Relaxed point defects in WRh5 (Cmmm)

Each is one defect in a periodic cell, named by the atoms that it adds and removes. Nearby atoms may have rearranged, and its site needn't be the most stable one. Unless it was free, the lattice is the bulk crystal's, which may come from another functional.

One interstitial Ar atom (ArRh60W12), relaxed in r2SCAN with the lattice free:
73
Lattice="-5.7907 5.748 -7.7591 -5.7907 -5.748 7.7591 0 22.9919 -15.5182" pbc="T T T"
Rh -5.791 26.812 -21.305
Rh -5.791 24.816 -19.386
Rh -5.791 22.992 -17.458
Rh -9.641 21.161 -15.524
Rh -5.791 21.168 -15.53
Rh -1.94 21.161 -15.524
Rh -5.791 15.316 -13.611
Rh -7.779 17.244 -13.588
Rh -3.803 17.244 -13.588
Rh -9.658 19.138 -13.576
Rh -1.923 19.138 -13.576
Rh -5.791 19.172 -13.611
Rh -7.714 21.098 -13.581
Rh -3.867 21.098 -13.581
W -5.791 17.244 -12.046
Rh -5.791 13.304 -11.656
W -9.681 17.244 -11.68
W -1.901 17.244 -11.68
Rh -7.731 15.413 -11.633
Rh -3.851 15.413 -11.633
Rh -7.731 19.075 -11.633
Rh -3.851 19.075 -11.633
Rh -5.791 11.496 -9.699
Rh -7.756 13.341 -9.699
Rh -3.825 13.341 -9.699
Rh -5.791 14.995 -9.699
Rh -9.713 15.264 -9.699
Rh -1.868 15.264 -9.699
Rh -8.098 17.244 -9.699
Ar -5.791 17.244 -9.699
Rh -3.483 17.244 -9.699
Rh -9.649 9.67 -7.772
Rh -1.933 9.67 -7.772
W -7.712 11.496 -7.764
W -3.869 11.496 -7.764
Rh -9.649 13.322 -7.772
Rh -1.933 13.322 -7.772
Rh -5.791 9.688 -7.742
Rh -5.791 13.304 -7.742
W -5.791 5.748 -7.352
Rh -7.779 5.748 -5.809
Rh -3.803 5.748 -5.809
Rh -9.658 7.642 -5.822
Rh -1.923 7.642 -5.822
Rh -5.791 7.676 -5.787
Rh -7.714 9.602 -5.817
Rh -3.867 9.602 -5.817
Rh -5.791 11.496 -5.834
Rh -7.723 3.922 -3.866
Rh -3.858 3.922 -3.866
W -9.66 5.748 -3.875
W -1.921 5.748 -3.875
Rh -7.723 7.574 -3.866
Rh -3.858 7.574 -3.866
Rh -5.791 9.672 -3.868
W -5.791 5.748 -3.848
Rh -7.659 1.98 -1.94
Rh -3.922 1.98 -1.94
Rh -9.616 3.903 -1.94
Rh -5.791 3.879 -1.94
Rh -1.965 3.903 -1.94
Rh -7.708 5.748 -1.94
Rh -3.873 5.748 -1.94
Rh -5.791 7.617 -1.94
W -7.691 0 0.042
W -3.89 0 0.042
Rh -9.641 1.831 -0.006
Rh -5.791 1.824 -0.012
Rh -1.94 1.831 -0.006
W -5.791 5.748 -0.032
Rh -5.791 0 1.955
Rh -5.791 -1.808 3.862
Rh -5.791 -3.499 5.819
